Relaxed structures: Fd-3m ZrMo2(110) on Pm-3m Sc3InN(110)

2 cells of ZrMo2(110) on 3 of Sc3InN(110), with [001] along [1-11]; the film is strained by +1.7% and +1.7% in the plane and −1.6% along its normal. The learned potential PET-MAD placed the film on the substrate, for up to three pairs of terminations. DFT then relaxed up to 6 Å on each side of the interface, with the rest of the substrate held and the rest of the film rigid, and the same atoms of each slab alone.

The interface (12 In, 40 Mo, 12 N, 36 Sc and 20 Zr atoms), relaxed in r2SCAN+rVV10:
120
Lattice="4.453 6.2975 0 -8.9061 6.2975 0 0 0 38.4" pbc="T T F"
Sc -2.232 1.7 6.58
Sc -6.685 7.997 6.58
Sc -2.232 7.997 6.58
Sc -4.456 6.151 7.743
Sc -0.003 6.151 7.743
Sc -4.456 12.448 7.743
In -0.004 3.009 7.933
N -6.685 6.373 7.86
N -2.232 6.373 7.86
N 2.221 6.373 7.86
In -4.457 9.306 7.933
In -0.004 9.306 7.933
Sc -2.228 4.596 9.241
Sc 2.226 4.596 9.241
Sc -2.228 10.894 9.241
Sc -6.679 7.773 9.524
Sc -2.227 7.773 9.524
Sc 2.227 7.773 9.524
N -2.23 3.134 10.988
Sc -0.003 3.146 10.99
In -4.455 6.247 10.973
In -0.002 6.247 10.973
N -6.683 9.431 10.988
Sc -4.456 9.443 10.99
N -2.23 9.431 10.988
Sc -0.002 9.443 10.99
In -4.455 12.544 10.973
Sc -2.227 1.574 12.544
Sc -6.68 4.723 12.544
Sc -2.227 4.723 12.544
Sc 2.227 4.723 12.544
Sc -6.679 7.872 12.544
Sc -2.227 7.872 12.544
In -0.01 3.128 14.098
N -6.658 6.3 14.13
Sc -4.444 6.316 14.131
N -2.228 6.291 14.066
Sc -0.01 6.267 14.132
N 2.203 6.281 14.129
In -0.001 9.44 14.096
In -4.445 9.453 14.097
Sc -4.453 12.588 14.176
Sc -2.247 4.706 15.646
Sc -2.207 7.88 15.645
Sc 2.227 4.675 15.659
Sc -6.681 7.911 15.657
Sc -6.537 4.785 15.901
Sc 2.083 7.801 15.9
N -1.908 3.174 16.887
N -2.547 9.411 16.887
N -6.68 9.441 17.175
In -4.454 12.59 17.218
Sc 0.1 3.15 17.458
In -4.171 6.246 17.537
In -0.285 6.338 17.536
Sc -4.555 9.436 17.458
Sc -2.726 3.677 18.642
Sc -1.728 8.909 18.641
Sc 2.211 5.28 18.674
Sc -6.666 7.306 18.674
Mo -2.226 6.292 20.062
Mo -0.147 4.631 20.187
Mo -4.306 7.954 20.187
Zr -0.603 1.54 20.331
Mo -6.68 9.441 20.33
Zr -3.851 11.045 20.331
Zr -5.015 4.861 20.401
Zr 0.56 7.724 20.4
Mo -2.227 3.944 21.502
Mo 2.224 5.429 21.527
Mo -6.679 7.158 21.526
Mo -2.228 8.641 21.502
Zr -3.876 6.324 22.85
Zr -0.578 6.261 22.85
Zr 0.533 3.135 22.882
Mo -6.674 4.744 22.887
Mo 2.22 7.842 22.887
Mo -0.001 9.441 22.868
Zr -4.988 9.45 22.881
Mo -4.454 12.59 22.865
Mo -2.237 3.934 24.189
Mo 2.215 5.498 24.195
Mo -6.67 7.088 24.194
Mo -2.218 8.651 24.19
Zr -0.559 1.568 25.494
Zr -5.012 4.717 25.494
Mo -0.001 4.719 25.494
Mo -2.227 6.292 25.494
Mo -4.454 7.867 25.494
Zr 0.557 7.869 25.494
Mo -6.68 9.441 25.494
Zr -3.896 11.018 25.494
Mo -2.227 3.932 26.813
Mo 2.225 5.506 26.814
Mo -6.68 7.081 26.813
Mo -2.228 8.655 26.814
Zr 0.563 3.155 28.143
Zr -3.89 6.304 28.143
Zr -0.562 6.287 28.141
Mo 2.229 7.867 28.112
Zr -5.015 9.436 28.141
Mo 0.003 9.442 28.111
Mo -2.224 11.016 28.112
Mo -4.451 12.591 28.111
Mo -2.238 3.914 29.434
Mo 2.241 5.526 29.436
Mo -6.691 7.062 29.434
Mo -2.212 8.674 29.436
Zr -0.562 1.562 30.684
Zr -5.015 4.711 30.684
Zr 0.565 7.88 30.68
Zr -3.888 11.028 30.68
Mo 0.003 4.715 30.77
Mo -2.221 6.29 30.772
Mo -4.45 7.864 30.77
Mo -6.674 9.439 30.772
Mo -2.187 3.984 31.839
Mo 2.19 5.446 31.836
Mo -6.64 7.133 31.839
Mo -2.263 8.594 31.836

The strained slab of Fd-3m ZrMo2(110) alone (40 Mo and 20 Zr atoms), relaxed in r2SCAN+rVV10:
60
Lattice="4.453 6.2975 0 -8.9061 6.2975 0 0 0 25.6" pbc="T T F"
Zr -0.542 1.586 7.1
Mo 2.159 3.077 7.107
Zr -4.968 4.716 7.096
Mo 0.034 4.797 7.055
Mo -2.173 6.18 7.053
Mo -4.332 7.842 7.099
Zr 0.551 7.837 7.087
Zr -3.887 10.975 7.11
Mo -2.212 3.949 8.248
Mo 2.186 5.454 8.231
Mo -6.634 7.14 8.219
Mo -2.248 8.606 8.232
Mo -6.679 4.739 9.543
Mo 4.437 6.287 9.541
Mo 2.219 7.872 9.548
Zr 0.557 3.16 9.566
Zr -3.884 6.3 9.563
Zr -0.571 6.277 9.571
Zr -5.019 9.425 9.557
Mo -0.022 9.432 9.55
Mo -2.234 3.93 10.904
Mo 2.218 5.507 10.896
Mo -6.684 7.082 10.893
Mo -2.229 8.652 10.9
Zr -0.562 1.568 12.186
Mo 2.223 3.143 12.186
Zr -5.015 4.716 12.186
Mo -0.004 4.718 12.187
Mo -2.23 6.292 12.186
Mo -4.457 7.867 12.187
Zr 0.554 7.868 12.187
Zr -3.899 11.017 12.187
Mo -2.23 3.932 13.506
Mo 2.222 5.506 13.507
Mo -6.683 7.08 13.506
Mo -2.231 8.655 13.507
Zr 0.56 3.155 14.835
Zr -3.893 6.303 14.835
Zr -0.565 6.287 14.834
Mo 2.227 7.866 14.805
Zr -5.018 9.436 14.834
Mo 0 9.442 14.804
Mo -2.226 11.015 14.805
Mo -4.453 12.59 14.804
Mo -2.241 3.913 16.127
Mo 2.239 5.525 16.129
Mo -6.694 7.062 16.127
Mo -2.214 8.674 16.129
Zr -0.565 1.562 17.377
Zr -5.018 4.71 17.377
Zr 0.562 7.879 17.373
Zr -3.891 11.028 17.373
Mo 0 4.715 17.463
Mo -2.224 6.29 17.465
Mo -4.453 7.864 17.463
Mo -6.677 9.439 17.465
Mo -2.19 3.984 18.532
Mo 2.187 5.445 18.529
Mo -6.643 7.133 18.532
Mo -2.266 8.594 18.529

The interface (12 In, 40 Mo, 12 N, 36 Sc and 20 Zr atoms), relaxed in r2SCAN+rVV10:
120
Lattice="4.453 6.2975 0 -8.9061 6.2975 0 0 0 38.4" pbc="T T F"
Sc -2.232 1.7 6.558
Sc -6.685 7.997 6.558
Sc -2.232 7.997 6.558
Sc -4.456 6.151 7.721
Sc -0.003 6.151 7.721
Sc -4.456 12.448 7.721
N -6.685 6.373 7.838
N -2.232 6.373 7.838
N 2.221 6.373 7.838
In -0.004 3.009 7.912
In -4.457 9.306 7.912
In -0.004 9.306 7.912
Sc -2.228 4.596 9.219
Sc 2.226 4.596 9.219
Sc -2.228 10.894 9.219
Sc -6.679 7.773 9.502
Sc -2.227 7.773 9.502
Sc 2.227 7.773 9.502
N -2.23 3.134 10.966
Sc -0.003 3.146 10.968
In -4.455 6.247 10.951
In -0.002 6.247 10.951
N -6.683 9.431 10.966
Sc -4.456 9.443 10.968
N -2.23 9.431 10.966
Sc -0.002 9.443 10.968
In -4.455 12.544 10.951
Sc -2.227 1.574 12.522
Sc -6.68 4.723 12.522
Sc -2.227 4.723 12.522
Sc 2.227 4.723 12.522
Sc -6.679 7.872 12.522
Sc -2.227 7.872 12.522
In -0.013 3.129 14.091
N -6.678 6.293 14.085
Sc -4.448 6.312 14.086
N -2.226 6.282 14.071
Sc -0.006 6.289 14.107
N 2.22 6.289 14.093
In -4.451 9.436 14.088
In 0.004 9.418 14.08
Sc -4.458 12.581 14.132
Sc -2.272 4.667 15.62
Sc -2.151 10.965 15.621
Sc 2.193 4.696 15.664
Sc -2.208 7.812 15.725
Sc -6.708 7.864 15.7
Sc 2.225 7.82 15.766
N -2.233 3.177 17.127
N -2.208 9.448 17.092
N 2.197 3.148 17.159
In -0.031 6.21 17.23
In -4.408 6.348 17.207
In -4.472 12.562 17.242
Sc -4.465 9.467 17.261
Sc -0.042 3.085 17.372
Sc 0.055 9.231 17.482
Sc -6.563 4.708 18.608
Mo 2.223 4.844 18.639
Sc -2.294 4.672 18.749
Sc -6.66 7.932 18.833
Mo -2.368 8.19 18.934
Mo -0.11 0.386 20.161
Mo -2.204 1.928 20.163
Zr -0.432 6.669 20.306
Mo -4.406 3.376 20.427
Zr -4.077 6.589 20.443
Zr 0.526 3.563 20.513
Zr -4.951 9.902 20.496
Mo -6.793 5.34 20.938
Mo 2.252 5.975 21.53
Mo -2.236 8.984 21.469
Mo -2.228 4.338 21.634
Mo -6.702 7.651 21.753
Mo -0.006 5.162 22.947
Zr 0.57 8.269 22.946
Zr -0.625 1.957 22.951
Mo 2.209 3.588 23.011
Mo -2.224 6.669 22.954
Mo -4.409 8.289 23.002
Zr -4.999 5.099 23.055
Zr -3.949 11.456 23.065
Mo -2.234 4.333 24.304
Mo 2.193 5.92 24.289
Mo -2.242 9.036 24.258
Mo -6.694 7.508 24.354
Mo -0.022 0.406 25.612
Mo -2.249 1.98 25.612
Mo -4.475 3.554 25.612
Zr 0.535 3.557 25.612
Mo -6.703 5.129 25.612
Zr -3.918 6.705 25.612
Zr -0.58 6.702 25.613
Zr -5.033 9.851 25.613
Mo -2.241 4.357 26.913
Mo 2.189 5.897 26.899
Mo -6.694 7.506 26.913
Mo -2.264 9.045 26.899
Mo 2.217 3.539 28.243
Mo -0.038 5.132 28.246
Mo -2.236 6.688 28.243
Mo -4.491 8.281 28.246
Zr 0.565 8.323 28.222
Zr -3.888 11.472 28.222
Zr -0.569 1.994 28.267
Zr -5.022 5.143 28.267
Mo 2.235 5.963 29.468
Mo -2.218 9.111 29.468
Mo -2.21 4.387 29.673
Mo -6.663 7.536 29.673
Mo 0.109 0.499 30.79
Mo -2.195 2.126 30.798
Mo -4.344 3.647 30.79
Zr 0.617 3.667 30.768
Mo -6.648 5.275 30.798
Zr -3.836 6.815 30.768
Zr -0.465 6.865 30.774
Zr -4.918 10.013 30.774
Mo 2.348 6.127 31.825
Mo -2.105 9.275 31.825

The strained slab of Fd-3m ZrMo2(110) alone (40 Mo and 20 Zr atoms), relaxed in r2SCAN+rVV10:
60
Lattice="4.453 6.2975 0 -8.9061 6.2975 0 0 0 25.6" pbc="T T F"
Mo 2.233 6.444 6.518
Mo -2.22 9.593 6.518
Mo -0.03 0.828 7.568
Mo -2.307 2.439 7.568
Mo -4.483 3.977 7.568
Mo -6.76 5.588 7.568
Zr 0.513 4.011 7.663
Zr -3.94 7.16 7.663
Zr -0.572 7.201 7.665
Zr -5.025 10.349 7.665
Mo -2.356 4.678 8.793
Mo -6.809 7.826 8.793
Mo 2.152 6.33 8.94
Mo -2.301 9.478 8.94
Zr -0.639 2.383 10.157
Mo 2.149 3.948 10.182
Zr -5.092 5.532 10.157
Mo -0.092 5.532 10.182
Mo -2.304 7.097 10.182
Mo -4.545 8.681 10.182
Zr 0.499 8.714 10.186
Zr -3.955 11.863 10.186
Mo -2.296 4.762 11.484
Mo 2.163 6.346 11.525
Mo -6.749 7.911 11.484
Mo -2.29 9.494 11.525
Mo -0.067 0.829 12.803
Mo -2.295 2.403 12.803
Mo -4.52 3.977 12.803
Zr 0.49 3.979 12.803
Mo -6.748 5.552 12.803
Zr -3.963 7.128 12.803
Zr -0.626 7.125 12.803
Zr -5.079 10.273 12.803
Mo -2.286 4.78 14.104
Mo 2.143 6.319 14.089
Mo -6.739 7.929 14.104
Mo -2.31 9.468 14.089
Mo 2.171 3.962 15.434
Mo -0.083 5.555 15.437
Mo -2.282 7.111 15.434
Mo -4.536 8.704 15.437
Zr 0.52 8.746 15.413
Zr -3.933 11.895 15.413
Zr -0.614 2.417 15.458
Zr -5.067 5.566 15.458
Mo 2.19 6.386 16.658
Mo -2.263 9.534 16.658
Mo -2.256 4.81 16.863
Mo -6.709 7.959 16.863
Mo 0.063 0.921 17.981
Mo -2.24 2.549 17.988
Mo -4.39 4.07 17.981
Zr 0.572 4.089 17.959
Mo -6.693 5.698 17.988
Zr -3.881 7.238 17.959
Zr -0.511 7.287 17.965
Zr -4.964 10.436 17.965
Mo 2.302 6.55 19.016
Mo -2.151 9.698 19.016

The interface (12 In, 40 Mo, 12 N, 36 Sc and 20 Zr atoms), relaxed in r2SCAN+rVV10:
120
Lattice="4.453 6.2975 0 -8.9061 6.2975 0 0 0 38.4" pbc="T T F"
Sc -2.232 1.7 6.736
Sc -6.685 7.997 6.736
Sc -2.232 7.997 6.736
Sc -4.456 6.151 7.9
Sc -0.003 6.151 7.9
Sc -4.456 12.448 7.9
N -6.685 6.373 8.017
N -2.232 6.373 8.017
N 2.221 6.373 8.017
In -0.004 3.009 8.09
In -4.457 9.306 8.09
In -0.004 9.306 8.09
Sc -2.228 4.596 9.398
Sc 2.226 4.596 9.398
Sc -2.228 10.894 9.398
Sc -6.679 7.773 9.681
Sc -2.227 7.773 9.681
Sc 2.227 7.773 9.681
N -2.23 3.134 11.144
Sc -0.003 3.146 11.146
In -4.455 6.247 11.13
In -0.002 6.247 11.13
N -6.683 9.431 11.144
Sc -4.456 9.443 11.146
N -2.23 9.431 11.144
Sc -0.002 9.443 11.146
In -4.455 12.544 11.13
Sc -2.227 1.574 12.701
Sc -6.68 4.723 12.701
Sc -2.227 4.723 12.701
Sc 2.227 4.723 12.701
Sc -6.679 7.872 12.701
Sc -2.227 7.872 12.701
In 0.004 3.121 14.247
N -2.221 6.294 14.242
Sc 0 0.014 14.344
N -6.677 6.276 14.27
Sc -4.446 6.289 14.275
Sc -0.001 6.289 14.264
N 2.228 6.285 14.256
In -4.452 9.416 14.263
In -0.004 9.416 14.261
Sc 2.268 4.64 15.798
Sc -2.243 4.664 15.774
Sc -2.237 10.909 15.782
Sc -6.611 7.775 16.005
Sc -2.226 7.839 15.998
Sc 2.172 7.816 15.951
N -2.237 3.202 17.298
N 2.204 3.162 17.288
In -4.356 6.173 17.285
In -0.002 6.256 17.256
Sc -0.011 2.987 17.392
N -2.19 9.5 17.367
In 4.325 6.233 17.502
Sc 0.036 9.313 17.802
Sc -4.471 9.199 18.029
Sc -6.654 4.947 18.679
Sc 1.922 4.653 18.873
Sc -1.96 4.757 18.859
Mo -4.452 5.768 20.105
Mo -0.083 6.973 20.13
Mo -4.515 11.11 20.085
Mo -0.102 2.177 20.201
Mo -0.103 4.742 21.249
Mo 2.184 3.185 21.334
Mo -2.412 6.368 21.332
Mo -4.564 8.129 21.251
Zr -2.947 3.191 21.415
Zr -1.759 9.535 21.363
Zr -7.255 6.415 21.457
Zr 2.618 6.398 21.452
Mo -0.146 2.429 22.644
Mo -4.557 10.293 22.617
Mo -4.576 5.559 22.704
Mo -0.136 7.123 22.66
Zr -2.899 7.926 23.948
Zr -1.792 4.783 23.961
Zr 1.524 4.763 23.961
Mo 4.331 6.348 24.011
Mo 2.106 7.925 24.007
Zr -6.22 7.962 23.958
Mo -0.132 9.487 23.977
Mo -2.36 11.08 23.969
Mo -0.126 2.417 25.278
Mo -4.579 5.566 25.278
Mo -0.126 7.14 25.277
Mo -4.579 10.289 25.277
Zr -2.91 3.201 26.597
Mo 2.101 3.203 26.598
Mo -0.125 4.777 26.597
Zr -7.363 6.35 26.597
Mo -2.352 6.352 26.598
Zr 2.659 6.353 26.598
Mo -4.578 7.926 26.597
Zr -1.794 9.502 26.598
Mo -0.135 2.406 27.903
Mo -4.588 5.555 27.903
Mo -0.119 7.151 27.901
Mo -4.572 10.3 27.901
Zr -1.781 4.798 29.201
Zr 1.533 4.761 29.201
Zr -6.234 7.947 29.201
Zr -2.92 7.909 29.201
Mo 4.33 6.356 29.264
Mo 2.1 7.925 29.259
Mo -0.123 9.505 29.264
Mo -2.353 11.074 29.259
Mo -0.108 2.433 30.618
Mo -4.561 5.582 30.618
Mo -0.135 7.129 30.608
Mo -4.588 10.278 30.608
Mo 2.114 3.197 31.671
Zr -2.864 3.257 31.689
Mo -0.122 4.758 31.651
Mo -2.339 6.346 31.671
Zr 2.614 6.297 31.684
Zr -7.317 6.406 31.689
Mo -4.575 7.906 31.651
Zr -1.839 9.446 31.684

The strained slab of Fd-3m ZrMo2(110) alone (40 Mo and 20 Zr atoms), relaxed in r2SCAN+rVV10:
60
Lattice="4.453 6.2975 0 -8.9061 6.2975 0 0 0 25.6" pbc="T T F"
Mo -0.082 2.475 7.08
Mo -4.536 5.624 7.08
Mo -0.103 7.165 7.08
Mo -4.556 10.315 7.08
Mo 2.134 3.247 8.104
Mo -0.092 4.821 8.102
Mo -2.32 6.395 8.104
Mo -4.545 7.97 8.102
Zr -2.879 3.242 8.236
Zr -7.332 6.391 8.236
Zr 2.693 6.4 8.236
Zr -1.76 9.549 8.236
Mo -0.1 2.449 9.473
Mo -4.553 5.598 9.473
Mo -0.085 7.193 9.473
Mo -4.539 10.342 9.473
Mo -0.093 0.098 10.826
Mo -2.319 1.672 10.826
Mo -4.546 3.247 10.826
Mo -6.772 4.821 10.826
Zr -1.754 4.834 10.777
Zr 1.567 4.808 10.777
Zr -6.207 7.983 10.777
Zr -2.886 7.956 10.777
Mo -0.094 2.46 12.107
Mo -4.547 5.609 12.107
Mo -0.093 7.183 12.106
Mo -4.546 10.332 12.106
Zr -2.878 3.244 13.426
Mo 2.133 3.246 13.427
Mo -0.093 4.82 13.426
Zr -7.331 6.393 13.426
Mo -2.32 6.395 13.427
Zr 2.691 6.396 13.427
Mo -4.546 7.968 13.426
Zr -1.762 9.545 13.427
Mo -0.103 2.449 14.732
Mo -4.556 5.598 14.732
Mo -0.087 7.194 14.729
Mo -4.54 10.343 14.729
Zr -1.749 4.841 16.029
Zr 1.565 4.804 16.03
Zr -6.202 7.99 16.029
Zr -2.888 7.952 16.03
Mo -0.091 0.102 16.093
Mo -2.321 1.67 16.088
Mo -4.544 3.25 16.093
Mo -6.774 4.819 16.088
Mo -0.076 2.476 17.447
Mo -4.529 5.625 17.447
Mo -0.103 7.172 17.437
Mo -4.556 10.321 17.437
Mo 2.147 3.24 18.5
Zr -2.832 3.3 18.517
Mo -0.09 4.801 18.48
Zr 2.646 6.34 18.513
Zr -7.285 6.449 18.517
Mo -2.307 6.389 18.5
Mo -4.543 7.949 18.48
Zr -1.807 9.489 18.513
